Relaxed point defects in SbLiCs2Cl6 (Fm-3m)

Each is one defect in a periodic cell, named by the atoms that it adds and removes. Nearby atoms may have rearranged, and its site needn't be the most stable one. Unless it was free, the lattice is the bulk crystal's, which may come from another functional.

Sb in place of one Cl atom (Cl29Cs10Li5Sb6, charge +1, atomic moments summing to 0.5 μB), loosely relaxed in r2SCAN+rVV10:
50
Lattice="0 10.4144 0 -10.4144 5.2072 -5.2072 -5.2072 5.2072 10.4144" pbc="T T T"
Cl -9.757 15.619 -2.841
Cl -5.211 10.39 -2.595
Cs -7.744 8.01 -2.394
Cs -7.734 12.803 -2.412
Cl -10.368 10.405 -2.302
Cl -12.891 15.614 -0.224
Cl -7.817 5.214 -0.01
Sb -5.154 5.211 0.032
Cl -10.454 7.792 0.001
Cl -5.237 7.827 0.04
Li -5.245 10.419 -0.026
Cl -2.92 10.407 -0.027
Cl -10.437 13.036 -0.023
Cl -5.235 12.99 0.028
Cl -2.506 5.21 0.145
Sb -10.508 10.422 0.12
Li -10.334 15.635 0.066
Cl -7.821 10.411 0.191
Cs -13.176 13.261 2.444
Cs -2.572 2.546 2.496
Cs -2.572 7.867 2.498
Cl -5.186 10.404 2.538
Cl -10.453 15.603 2.533
Cs -13.151 17.973 2.464
Cl -5.2 5.218 2.636
Cs -7.812 7.71 2.596
Cs -7.797 13.139 2.566
Cl -11.46 10.425 3.303
Cl -7.787 10.482 4.853
Li -5.27 5.219 5.115
Cl -2.624 5.227 5.054
Cl -5.25 7.776 5.112
Sb -5.177 10.421 5.053
Cl -5.184 13.05 5.08
Cl -15.586 13.073 5.175
Sb -10.441 15.581 5.217
Cl -7.807 15.6 5.222
Cl -15.559 18.156 5.192
Cl -10.389 7.854 5.278
Cl -10.406 13.014 5.25
Cl -13.115 15.594 5.259
Li -9.982 10.224 5.442
Sb -12.87 10.442 5.446
Cl -5.106 5.185 7.599
Cl -10.139 10.445 7.809
Cl -5.391 10.424 7.783
Cs -7.787 13.077 7.846
Cs -7.799 7.737 7.858
Li -5.225 10.391 10.138
Sb -5.236 5.194 10.178

Sb in place of one Cl atom (Cl29Cs10Li5Sb6, charge -1, atomic moments summing to 0.4 μB), loosely relaxed in r2SCAN+rVV10:
50
Lattice="0 10.4144 0 -10.4144 5.2072 -5.2072 -5.2072 5.2072 10.4144" pbc="T T T"
Cs -7.887 7.909 -2.57
Cl -10.473 10.412 -2.609
Cl -5.279 10.401 -2.623
Cs -7.881 12.912 -2.579
Cl -10.34 15.61 -2.534
Cl -12.934 15.614 -0.084
Li -10.379 15.619 -0.069
Cl -0.135 2.8 -0.001
Cl -7.913 5.207 0.022
Sb -5.247 5.203 0.002
Cl -2.658 5.203 -0.014
Cl -0.126 7.603 0.003
Cl -10.451 7.772 0.007
Cl -5.326 7.83 -0.009
Sb -10.443 10.41 0.009
Cl -7.781 10.408 0.007
Li -5.257 10.409 0.001
Cl -2.988 10.412 -0.01
Cl -10.438 13.045 0.008
Cl -5.329 12.992 -0.02
Cs -2.609 2.519 2.487
Cs -2.611 7.887 2.487
Cl -10.417 15.616 2.524
Cs -7.804 7.781 2.597
Cl -5.319 10.416 2.585
Cs -7.806 13.042 2.595
Cs -13.057 13.118 2.556
Cs -13.049 18.122 2.565
Cl -5.183 5.2 2.661
Cl -10.356 10.407 2.657
Li -5.18 5.206 5.246
Cl -2.631 5.212 5.196
Cl -10.213 7.825 5.232
Cl -5.195 7.774 5.175
Sb -15.47 10.409 5.195
Sb -12.84 10.422 5.191
Li -10.092 10.363 5.228
Sb -5.165 10.416 5.194
Cl -10.234 13.011 5.221
Cl -5.167 13.052 5.177
Li -15.614 15.615 5.209
Cl -13.018 15.613 5.19
Sb -10.358 15.609 5.197
Cl -7.715 15.605 5.23
Cl -7.78 10.441 5.276
Cl -5.127 5.208 7.709
Cl -10.412 10.418 7.797
Cl -5.2 10.413 7.823
Cs -7.792 7.719 7.915
Cs -7.79 13.104 7.918

Sb in place of one Cs atom (Cl30Cs9Li5Sb6, charge +4), loosely relaxed in r2SCAN+rVV10:
50
Lattice="0 10.4144 0 -10.4144 5.2072 -5.2072 -5.2072 5.2072 10.4144" pbc="T T T"
Cl -10.342 12.922 -5.128
Sb -10.34 15.515 -5.109
Cl -10.512 7.881 -4.937
Sb -8.941 8.468 -2.698
Cl -10.689 10.247 -2.738
Cs -7.731 13.093 -2.66
Cl -10.271 15.574 -2.501
Cl -5.185 5.303 -2.359
Cl -7.774 9.909 -0.932
Cl -10.391 7.775 -0.403
Li -4.966 10.221 -0.144
Cl -2.831 5.144 0.047
Sb -5.229 5.211 0.015
Cl -7.61 5.277 0.009
Cl -10.33 13.04 0.014
Cl -5.297 13.212 -0.036
Li -10.702 15.653 0.043
Cl -5.161 7.606 0.122
Cl -2.618 10.348 0.097
Cl -12.969 10.514 0.051
Sb -10.526 10.557 0.142
Cl -5.217 5.153 2.415
Cl -5.451 10.398 2.426
Cl -10.419 15.676 2.529
Cs -2.822 2.413 2.619
Cs -7.893 7.82 2.622
Cl -10.4 10.396 2.594
Cs -13.053 18.214 2.586
Cs -2.618 7.929 2.674
Cs -7.86 13.039 2.692
Cs -13.032 13.098 2.697
Li -15.441 15.676 4.975
Cl -5.239 7.777 5.106
Li -10.471 10.379 5.143
Sb -5.317 10.398 5.133
Cl -7.84 15.674 5.1
Cl -10.45 7.883 5.241
Cl -2.645 10.405 5.202
Cl -5.229 13.118 5.163
Cl -7.906 10.405 5.273
Cl -12.963 10.528 5.272
Cl -10.311 13.022 5.277
Sb -10.304 15.597 5.252
Li -5.263 5.183 5.524
Cl -13.195 15.226 5.872
Cs -7.735 7.824 7.774
Cl -5.231 10.373 7.812
Cs -7.713 13.045 7.8
Cl -10.093 15.698 7.814
Cl -5.171 5.284 7.86

Sb in place of one Cs atom (Cl30Cs9Li5Sb6, charge +2), loosely relaxed in r2SCAN+rVV10:
50
Lattice="0 10.4144 0 -10.4144 5.2072 -5.2072 -5.2072 5.2072 10.4144" pbc="T T T"
Cs -7.688 13.023 -2.765
Cl -10.517 10.004 -2.705
Cl -10.543 15.944 -2.446
Sb -9.017 7.733 -1.947
Cl -7.825 9.513 -0.504
Cl -8.059 5.968 -0.386
Cl -10.761 7.82 -0.15
Cl -10.064 13.127 -0.153
Li -5.082 10.427 -0.083
Cl -2.615 10.474 -0.062
Cl -2.742 5.02 0.033
Sb -5.174 5.242 -0.047
Cl -4.902 7.752 -0.05
Cl -5.513 12.898 0.002
Cl -0.085 7.699 0.138
Sb -10.487 10.674 0.064
Cl -12.928 10.752 0.094
Cl -12.992 15.476 0.05
Li -10.602 15.559 0.141
Cs -2.938 2.505 2.5
Cl -5.353 10.322 2.519
Cl -10.318 10.51 2.53
Cl -10.298 15.642 2.487
Cs -2.655 7.889 2.586
Cl -5.172 5.282 2.665
Cs -7.773 7.784 2.727
Cs -13.06 18.158 2.707
Cs -13.015 13.113 2.755
Cs -7.729 13.082 2.772
Li -5.357 5.155 5.074
Cl -10.374 7.876 5.132
Li -15.445 15.618 5.144
Cl -12.967 10.408 5.199
Cl -7.847 10.431 5.212
Sb -5.248 10.382 5.227
Cl -15.603 12.997 5.182
Cl -10.386 12.987 5.206
Sb -10.395 15.605 5.238
Cl -5.23 7.791 5.303
Cl -5.07 13.109 5.27
Cl -13.038 15.626 5.263
Cl -7.745 15.616 5.282
Li -10.458 10.486 5.377
Cl -5.142 5.185 7.845
Cs -7.812 7.787 7.793
Cl -10.298 10.364 7.819
Cs -7.78 13.016 7.77
Cl -10.347 15.663 7.79
Cl -5.274 10.414 7.863
Sb -5.181 5.197 10.331

Sb in place of one Cs atom (Cl30Cs9Li5Sb6, charge +1, atomic moments summing to 0.5 μB), relaxed in r2SCAN+rVV10:
50
Lattice="0 10.4144 0 -10.4144 5.2072 -5.2072 -5.2072 5.2072 10.4144" pbc="T T T"
Cl -10.4 7.827 -5.198
Cl -10.616 10.336 -2.691
Cs -7.833 12.997 -2.709
Cl -10.39 15.819 -2.53
Sb -8.461 7.702 -2.153
Cl -7.704 9.511 -0.602
Cl -8.077 6.045 -0.366
Li -5.097 10.427 -0.072
Cl -10.183 13.121 -0.054
Cl -2.731 5.006 -0.005
Sb -5.166 5.234 -0.035
Cl -4.864 7.732 -0.004
Cl -0.094 7.727 0.005
Sb -10.538 10.426 0.011
Cl -2.634 10.495 -0.017
Cl -5.457 12.871 -0.025
Cl -13.017 15.509 0.001
Cl -12.979 10.678 0.064
Li -10.573 15.582 0.067
Cl -10.906 7.901 0.165
Cl -5.336 10.323 2.517
Cl -10.332 15.624 2.492
Cs -2.74 2.542 2.599
Cs -2.532 7.874 2.612
Cl -10.403 10.482 2.577
Cl -5.155 5.279 2.665
Cs -7.866 7.816 2.721
Cs -12.976 13.102 2.697
Cs -7.78 13.054 2.708
Cs -13.112 18.159 2.762
Li -5.327 5.152 5.114
Cl -5.25 7.799 5.244
Cl -10.433 7.863 5.212
Cl -12.985 10.431 5.224
Cl -7.869 10.417 5.205
Sb -5.252 10.375 5.211
Cl -10.386 12.984 5.23
Cl -5.124 13.106 5.247
Sb -10.414 15.583 5.234
Cl -7.771 15.616 5.227
Li -15.487 15.658 5.222
Li -10.474 10.45 5.313
Cl -13.053 15.566 5.318
Cl -5.171 5.261 7.798
Cs -7.861 7.778 7.776
Cl -10.364 10.409 7.825
Cs -7.753 13.025 7.756
Cl -10.318 15.62 7.791
Cl -5.263 10.355 7.859
Sb -5.196 5.248 10.366

Sb in place of one Li atom (Cl30Cs10Li4Sb6, charge +4), relaxed in r2SCAN+rVV10:
50
Lattice="0 10.4144 0 -10.4144 5.2072 -5.2072 -5.2072 5.2072 10.4144" pbc="T T T"
Cl -10.42 7.726 -5.166
Cl -10.424 13.086 -5.153
Cs -7.83 7.774 -2.677
Cs -7.821 13.049 -2.682
Cl -10.393 15.603 -2.681
Cl -5.255 5.209 -2.619
Cl -10.429 10.426 -2.542
Cl -5.246 10.406 -2.533
Cl -10.402 7.887 -0.051
Cl -10.397 12.946 -0.065
Cl -7.827 5.212 0.002
Sb -5.205 5.205 -0.002
Cl -2.581 5.197 -0.009
Cl -5.197 7.84 0.003
Cl -12.869 10.417 0.048
Sb -10.457 10.415 0.006
Cl -7.771 10.413 0.029
Sb -5.204 10.411 -0.003
Cl -2.633 10.413 -0.037
Cl -5.208 12.983 -0.011
Cl -12.902 15.625 0.042
Li -10.391 15.619 0.003
Cl -10.46 10.41 2.51
Cl -5.16 10.415 2.53
Cl -5.15 5.201 2.614
Cs -13.01 13.033 2.596
Cl -10.415 15.626 2.58
Cs -13.016 18.208 2.599
Cs -2.573 2.638 2.67
Cs -7.818 7.763 2.705
Cs -2.583 7.773 2.675
Cs -7.823 13.065 2.703
Li -5.467 5.196 5.095
Cl -10.483 7.856 5.142
Cl -10.489 12.971 5.148
Sb -10.497 15.622 5.066
Sb -15.57 10.407 5.188
Cl -13.157 10.408 5.153
Cl -7.761 10.413 5.18
Cl -13.125 15.618 5.155
Cl -7.848 15.621 5.227
Cl -5.13 7.762 5.265
Li -10.142 10.423 5.315
Sb -5.114 10.408 5.347
Cl -5.124 13.059 5.256
Cs -7.794 7.856 7.701
Cs -7.79 12.967 7.703
Cl -5.195 10.407 7.827
Cl -5.154 5.207 7.895
Li -5.225 10.412 10.402

Sb in place of one Li atom (Cl30Cs10Li4Sb6, charge +2), relaxed in r2SCAN+rVV10:
50
Lattice="0 10.4144 0 -10.4144 5.2072 -5.2072 -5.2072 5.2072 10.4144" pbc="T T T"
Li -10.403 10.413 -5.098
Cl -5.258 5.203 -2.622
Cs -7.889 7.789 -2.646
Cl -10.425 10.414 -2.632
Cl -5.295 10.418 -2.58
Cs -7.887 13.039 -2.646
Cl -10.392 15.617 -2.584
Cl -2.583 5.209 -0.057
Cl -2.625 10.409 -0.095
Li -10.417 15.618 -0.117
Cl -7.822 5.205 0.048
Sb -5.202 5.206 -0.003
Cl -10.427 7.775 0.04
Cl -5.209 7.818 -0.007
Sb -10.55 10.411 0.042
Sb -5.202 10.412 -0.002
Cl -10.43 13.046 0.041
Cl -5.196 13.005 0.002
Cl -12.97 15.619 0.042
Cl -7.779 10.419 0.094
Cs -2.515 2.622 2.639
Cl -5.145 5.208 2.616
Cs -2.517 7.786 2.637
Cl -10.449 10.412 2.639
Cl -5.111 10.405 2.574
Cs -13.015 13.015 2.599
Cl -10.432 15.62 2.567
Cs -13.014 18.223 2.598
Cs -7.843 7.785 2.682
Cs -7.842 13.04 2.683
Sb -10.456 15.619 5.061
Li -5.31 5.205 5.206
Cl -2.632 5.202 5.229
Cl -10.45 7.842 5.181
Cl -5.166 7.774 5.223
Sb -15.476 10.412 5.157
Cl -12.98 10.416 5.178
Li -10.303 10.412 5.202
Cl -7.828 10.414 5.223
Cl -10.449 12.984 5.184
Cl -5.163 13.047 5.222
Cl -13.057 15.618 5.155
Cl -7.784 15.618 5.181
Cl -15.595 18.192 5.157
Sb -5.157 10.409 5.344
Cs -7.77 7.832 7.725
Cs -7.771 12.994 7.725
Cl -5.164 5.204 7.767
Cl -5.183 10.412 7.838
Cl -5.186 7.841 10.365

Sb in place of one Li atom (Cl30Cs10Li4Sb6, charge +1, atomic moments summing to 0.5 μB), loosely relaxed in r2SCAN+rVV10:
50
Lattice="0 10.4144 0 -10.4144 5.2072 -5.2072 -5.2072 5.2072 10.4144" pbc="T T T"
Li -10.42 10.412 -5.142
Cs -7.842 7.797 -2.647
Cl -10.407 10.409 -2.649
Cs -7.845 13.019 -2.647
Cl -10.399 15.62 -2.578
Cl -2.616 10.428 -0.109
Li -10.399 15.618 -0.093
Cl -7.812 5.206 -0.038
Sb -5.198 5.212 0.001
Cl -2.579 5.198 0.018
Cl -10.441 7.785 -0.016
Sb -10.554 10.408 0.015
Sb -5.209 10.42 -0.044
Cl -10.432 13.033 -0.016
Cl -12.994 15.618 -0.01
Cl -7.816 10.404 0.091
Cl -5.157 7.842 0.209
Cl -5.165 13.001 0.232
Cl -10.378 15.616 2.351
Cl -5.208 5.22 2.623
Cl -10.495 10.407 2.62
Cs -13.015 13.067 2.583
Cs -13.014 18.171 2.587
Cs -2.533 2.615 2.66
Cs -7.872 7.771 2.674
Cs -2.533 7.803 2.657
Cl -5.203 10.418 2.735
Cs -7.873 13.051 2.674
Sb -10.435 15.612 5.021
Li -5.302 5.208 5.176
Cl -2.663 5.208 5.194
Cl -10.443 7.846 5.176
Cl -5.186 7.768 5.223
Sb -15.48 10.415 5.17
Cl -12.973 10.406 5.197
Li -10.317 10.404 5.21
Cl -7.859 10.417 5.19
Cl -15.57 13.038 5.2
Cl -10.45 12.965 5.169
Cl -5.179 13.06 5.224
Cl -13.042 15.619 5.17
Cl -7.764 15.611 5.205
Cl -15.583 18.204 5.202
Sb -5.187 10.415 5.335
Cl -10.423 15.61 7.593
Cs -7.756 7.851 7.736
Cs -7.761 12.976 7.739
Cl -5.131 5.207 7.775
Cl -10.409 10.402 7.765
Cl -5.23 10.42 7.986

One Li vacancy (Cl72Cs24Li11Sb12, charge -1), relaxed in r2SCAN+rVV10:
119
Lattice="-10.4144 0 -10.4144 -10.4144 10.4144 0 10.4144 10.4144 -10.4144" pbc="T T T"
Cl -0.002 10.421 -18.187
Cs -7.794 13.036 -18.224
Cs -2.623 13.058 -18.208
Cs -7.774 18.213 -18.206
Cl -5.248 15.594 -18.13
Cl -5.177 7.784 -15.656
Cl -13.045 15.648 -15.651
Cl 0.011 7.856 -15.623
Cl -7.854 10.405 -15.616
Sb -5.207 10.414 -15.622
Cl -2.559 10.427 -15.628
Li 0.01 10.427 -15.628
Cl 2.558 10.443 -15.62
Cl -10.423 12.972 -15.622
Cl -5.24 13.043 -15.585
Cl 0.016 12.976 -15.627
Sb -10.414 15.621 -15.622
Cl -7.785 15.592 -15.59
Li -5.199 15.636 -15.631
Cl -2.699 15.59 -15.582
Cl -5.248 18.139 -15.585
Cl -5.173 5.232 -13.114
Cl -10.413 10.41 -13.059
Cl -0.002 10.41 -13.057
Cs -2.625 18.214 -13.057
Cl -10.43 5.208 -12.97
Cs -7.793 7.77 -13.035
Cs -2.619 7.794 -13.024
Cl -15.622 10.396 -12.974
Cl -5.211 10.408 -12.974
Cl 5.205 10.446 -12.972
Cs -13.056 13.028 -13.037
Cs -7.821 13.008 -13.009
Cs -2.605 13.035 -13.035
Cs 2.625 13.046 -13.042
Cl -10.424 15.62 -12.974
Cl -5.24 15.589 -13.045
Cl 0.019 15.626 -12.975
Cs -7.792 18.227 -13.036
Cl -10.41 2.64 -10.417
Cl -12.974 5.207 -10.429
Li -10.416 5.207 -10.415
Cl -7.857 5.206 -10.397
Sb -5.204 5.206 -10.377
Cl -2.558 5.206 -10.403
Li -0.008 5.202 -10.405
Cl -10.422 7.774 -10.412
Cl 0.005 7.772 -10.423
Cl -15.624 7.86 -10.419
Cl -5.206 7.853 -10.399
Cl 5.211 7.857 -10.423
Cl -18.192 10.421 -10.421
Li -15.622 10.414 -10.414
Cl -13.051 10.404 -10.406
Sb -10.416 10.41 -10.413
Cl -7.771 10.413 -10.417
Li -5.211 10.402 -10.406
Cl -2.642 10.418 -10.418
Sb 0 10.415 -10.415
Cl 2.642 10.414 -10.414
Li 5.213 10.428 -10.425
Cl 7.773 10.418 -10.415
Cl -15.621 12.969 -10.407
Cl -5.21 12.972 -10.41
Cl 5.207 12.978 -10.436
Cl -10.412 13.057 -10.414
Cl -0.003 13.057 -10.408
Cl -7.854 15.617 -10.404
Sb -5.207 15.621 -10.415
Cl -2.56 15.626 -10.428
Li 0.009 15.628 -10.426
Cl 2.558 15.624 -10.434
Cl -0.001 18.188 -10.419
Cl -10.405 5.203 -7.859
Cl -0.013 5.203 -7.857
Cl -15.623 10.428 -7.856
Cl -5.204 10.389 -7.858
Cl 5.212 10.424 -7.857
Cl 0.012 15.623 -7.856
Cs -7.79 2.627 -7.796
Cs -2.624 2.62 -7.792
Cl -5.21 5.205 -7.843
Cs -13.066 7.77 -7.763
Cs -7.797 7.787 -7.792
Cs -2.624 7.785 -7.79
Cs 2.608 7.794 -7.797
Cl -10.423 10.409 -7.777
Cl 0.003 10.42 -7.773
Cs -7.791 13.028 -7.772
Cs -2.621 13.018 -7.795
Cl -5.177 15.652 -7.783
Cs -2.591 18.235 -7.822
Sb -5.21 0.047 -5.205
Cl -5.202 2.582 -5.209
Sb -10.374 5.208 -5.208
Cl -7.84 5.213 -5.215
Cl -2.572 5.205 -5.205
Sb -0.038 5.207 -5.208
Cl 2.698 5.234 -5.243
Cl -5.209 7.836 -5.209
Cl -10.406 7.859 -5.203
Cl -0.012 7.854 -5.204
Cl -12.975 10.433 -5.206
Li -10.415 10.414 -5.208
Cl -7.856 10.393 -5.207
Sb -5.205 10.37 -5.211
Cl -2.557 10.391 -5.211
Li -0.009 10.402 -5.204
Cl -10.428 12.969 -5.211
Cl -5.174 13.106 -5.238
Li -5.216 15.607 -5.198
Cs -2.617 2.627 -2.624
Cl -5.2 5.212 -2.575
Cs -7.79 7.795 -2.624
Cs -2.625 7.788 -2.62
Cl -10.408 10.417 -2.639
Cs -7.767 13.056 -2.649
Sb 0.004 0.005 -0.005
Sb -5.211 5.209 -0.042
